Relaxed structures: P-3m1 SnSe2(0001) on Pnnm InS(010)

4 cells of SnSe2(0001) on 3 of InS(010), with [11-20] along [001]; the film is strained by +3.1% and +1.4% in the plane and −1.9% along its normal. The learned potential PET-MAD placed the film on the substrate, for up to three pairs of terminations. DFT then relaxed up to 6 Å on each side of the interface, with the rest of the substrate held and the rest of the film rigid, and the same atoms of each slab alone.

The interface (30 In, 30 S, 32 Se and 16 Sn atoms), relaxed in r2SCAN+rVV10:
108
Lattice="3.9544 0 0 0 13.463 0 0 0 64" pbc="T T F"
S 1.962 1.839 6.979
S 1.962 6.327 6.979
S 1.962 10.815 6.979
In 3.935 0.786 7.963
In 3.935 5.273 7.963
In 3.935 9.761 7.963
In 0.001 3.924 10.39
In 0.001 8.412 10.39
In 0.001 12.9 10.39
S 1.977 2.329 10.725
S 1.977 6.816 10.725
S 1.977 11.304 10.725
S 0 0.085 12.822
S 0 4.572 12.822
S 0 9.06 12.822
In 1.977 1.684 13.183
In 1.977 6.171 13.183
In 1.977 10.659 13.183
In 1.977 2.804 15.733
In 1.977 7.292 15.733
In 1.977 11.779 15.733
S 0 4.403 16.093
S 0 8.891 16.093
S 0 13.378 16.093
S 1.977 2.159 18.172
S 1.977 6.647 18.172
S 1.977 11.135 18.172
In 0 0.56 18.533
In 0 5.048 18.533
In 0 9.535 18.533
In 0 3.928 21.083
In 0 8.415 21.083
In 0 12.903 21.083
S 1.977 2.328 21.443
S 1.977 6.816 21.443
S 1.977 11.304 21.443
S 0 0.085 23.522
S 0 4.572 23.522
S 0 9.06 23.522
In 1.977 1.684 23.883
In 1.977 6.171 23.883
In 1.977 10.659 23.883
In 1.977 2.804 26.433
In 1.977 7.292 26.433
In 1.977 11.779 26.433
S 0 4.403 26.793
S 0 8.891 26.793
S 0 13.378 26.793
S 1.939 6.696 28.835
S 1.861 2.207 28.945
S 2.099 10.888 28.871
In 0.175 9.1 29.246
In 3.835 0.64 29.252
In 3.911 5.023 29.279
In 3.107 12.084 31.076
In 0.855 8.611 31.887
In 3.288 4.846 32.016
S 1.136 11.194 32.425
S 2.837 7.398 32.818
S 1.322 3.798 32.954
Se 1.064 1.79 35.715
Se 3.074 5.205 35.732
Se 1.039 8.592 35.718
Se 3.04 11.939 35.716
Sn 3.049 2.936 37.258
Sn 1.066 6.308 37.267
Sn 3.031 9.699 37.257
Sn 1.061 13.055 37.275
Se 3.038 0.705 38.824
Se 1.075 4.051 38.804
Se 3.028 7.449 38.802
Se 1.06 10.807 38.811
Se 1.056 1.832 41.79
Se 3.033 5.198 41.79
Se 1.056 8.564 41.79
Se 3.033 11.93 41.79
Sn 3.03 2.958 43.338
Sn 1.053 6.324 43.338
Sn 3.03 9.69 43.338
Sn 1.053 13.055 43.338
Se 3.031 0.722 44.883
Se 1.054 4.087 44.883
Se 3.031 7.453 44.883
Se 1.054 10.819 44.883
Se 1.056 1.832 47.894
Se 3.033 5.198 47.894
Se 1.056 8.564 47.894
Se 3.033 11.93 47.894
Sn 3.03 2.958 49.441
Sn 1.053 6.324 49.441
Sn 3.03 9.69 49.441
Sn 1.053 13.055 49.441
Se 3.031 0.722 50.986
Se 1.054 4.087 50.986
Se 3.031 7.453 50.986
Se 1.054 10.819 50.986
Se 1.057 1.852 53.959
Se 3.034 5.217 53.959
Se 1.057 8.583 53.959
Se 3.034 11.949 53.959
Sn 3.034 2.977 55.506
Sn 1.057 6.343 55.506
Sn 3.034 9.708 55.506
Sn 1.057 13.074 55.506
Se 3.034 0.738 57.044
Se 1.057 4.103 57.044
Se 3.034 7.469 57.044
Se 1.057 10.835 57.044

The strained slab of P-3m1 SnSe2(0001) alone (32 Se and 16 Sn atoms), relaxed in r2SCAN+rVV10:
48
Lattice="3.9544 0 0 0 13.463 0 0 0 34.56" pbc="T T F"
Se 1.052 1.828 6.626
Se 3.03 5.193 6.627
Se 1.053 8.56 6.627
Se 3.032 11.924 6.627
Sn 3.03 2.954 8.163
Sn 1.054 6.32 8.164
Sn 3.031 9.687 8.165
Sn 1.055 13.053 8.164
Se 3.032 0.715 9.711
Se 1.052 4.078 9.711
Se 3.032 7.445 9.711
Se 1.054 10.812 9.712
Se 1.05 1.844 12.681
Se 3.027 5.21 12.681
Se 1.05 8.576 12.681
Se 3.027 11.941 12.681
Sn 3.024 2.97 14.229
Sn 1.046 6.335 14.229
Sn 3.024 9.701 14.229
Sn 1.046 13.067 14.229
Se 3.025 0.733 15.774
Se 1.048 4.099 15.774
Se 3.025 7.465 15.774
Se 1.048 10.83 15.774
Se 1.05 1.844 18.784
Se 3.027 5.21 18.784
Se 1.05 8.576 18.784
Se 3.027 11.941 18.784
Sn 3.024 2.97 20.332
Sn 1.046 6.335 20.332
Sn 3.024 9.701 20.332
Sn 1.046 13.067 20.332
Se 3.025 0.733 21.877
Se 1.048 4.099 21.877
Se 3.025 7.465 21.877
Se 1.048 10.83 21.877
Se 1.051 1.863 24.85
Se 3.028 5.229 24.85
Se 1.051 8.595 24.85
Se 3.028 11.961 24.85
Sn 3.028 2.988 26.397
Sn 1.051 6.354 26.397
Sn 3.028 9.72 26.397
Sn 1.051 13.086 26.397
Se 3.028 0.749 27.934
Se 1.05 4.115 27.934
Se 3.028 7.481 27.934
Se 1.05 10.846 27.934
